Relaxed point defects in Te5Ba6As2Ca2 (R-3m)

Each is one defect in a periodic cell, named by the atoms that it adds and removes. Nearby atoms may have rearranged, and its site needn't be the most stable one. Unless it was free, the lattice is the bulk crystal's, which may come from another functional.

One Te vacancy (As14Ba42Ca14Te34, net moment 1 μB), relaxed in r2SCAN+rVV10:
104
Lattice="9.8407 8.5223 0 -22.1416 -4.2612 0 -4.9204 -2.8408 28.2941" pbc="T T T"
Te -14.761 0 0.01
Te -9.84 0.001 0.01
Te -4.921 0.001 0.01
Te 0 0.001 0.01
Te -7.38 4.263 0.01
Te -2.46 4.261 0.01
Te 2.46 4.262 0.012
Ba -19.681 -2.843 2.032
Ba -14.758 -2.843 2.036
Ba -12.301 1.421 2.032
Ba -7.38 1.425 2.036
Ba -2.465 1.42 2.036
Ba -0.002 5.683 2.032
Ba 4.922 5.684 2.032
Te -17.224 -1.417 4.094
Te -12.299 -1.402 4.116
Te -7.381 -1.422 4.094
Te -9.856 2.836 4.116
Te -4.92 2.842 4.093
Te 0.003 2.844 4.094
Te 7.394 7.094 4.116
Ba -22.143 -4.202 6.076
Ba -14.811 -0.029 6.076
Ba -9.79 -0.027 6.077
Ba -4.92 0.005 6.124
Ba -7.377 4.26 6.123
Ba -2.464 4.26 6.123
Ba 2.46 4.262 6.132
Te -19.701 -2.87 8.166
Te -14.743 -2.809 8.169
Te -7.416 1.423 8.169
Te -2.443 1.392 8.168
Te -0.017 5.716 8.166
Te 4.957 5.681 8.166
Ba -17.229 -1.419 10.194
Ba -7.376 -1.424 10.193
Ba -4.92 2.843 10.185
Ba 0.004 2.85 10.194
Ba -12.302 -1.468 10.252
Ba -9.798 2.867 10.251
Ba 7.338 7.129 10.251
As -22.144 -4.272 12.196
As -14.751 0.003 12.196
As -9.849 0.006 12.197
As -4.902 -0.006 12.207
As -7.395 4.247 12.207
As -2.465 4.28 12.207
As 2.46 4.261 12.214
Ca -19.687 -2.833 13.059
Ca -14.78 -2.845 13.055
Ca -12.301 1.42 13.068
Ca -7.368 1.406 13.055
Ca -2.454 1.438 13.055
Ca 0.01 5.682 13.059
Ca 4.916 5.672 13.059
Ca -22.144 -4.264 15.244
Ca -17.231 -4.27 15.245
Ca -14.759 -0.002 15.244
Ca -9.841 0.002 15.244
Ca -4.909 -0.005 15.245
Ca -2.463 4.272 15.245
Ca 2.46 4.26 15.249
As -19.686 -2.844 16.062
As -14.77 -2.842 16.057
As -9.84 -2.837 16.062
As -12.301 1.419 16.066
As -7.376 1.412 16.057
As -2.456 1.427 16.057
As 4.924 5.678 16.061
Ba -24.601 -5.684 18.105
Ba -17.221 -1.424 18.102
Ba -12.301 -1.421 18.105
Ba -7.379 -1.422 18.102
Ba -9.842 2.838 18.105
Ba -4.92 2.839 18.1
Ba -0.001 2.84 18.102
Te -22.141 -4.262 20.123
Te -17.221 -4.264 20.122
Te -14.762 -0.001 20.123
Te -9.84 -0.002 20.123
Te -4.92 0 20.122
Te -2.461 4.26 20.122
Te 2.46 4.26 20.122
Ba -19.681 -2.841 22.172
Ba -14.761 -2.842 22.173
Ba -9.841 -2.842 22.172
Ba -12.301 1.42 22.173
Ba -7.38 1.419 22.173
Ba -2.46 1.42 22.173
Ba 4.92 5.681 22.172
Te -24.602 -5.682 24.213
Te -17.221 -1.42 24.213
Te -12.301 -1.421 24.213
Te -7.381 -1.42 24.213
Te -9.841 2.841 24.213
Te -4.92 2.841 24.214
Te 0 2.841 24.213
Ba -22.142 -4.261 26.252
Ba -17.221 -4.261 26.252
Ba -14.761 0 26.252
Ba -9.841 0 26.252
Ba -4.92 0 26.252
Ba -2.46 4.261 26.252
Ba 2.46 4.261 26.252
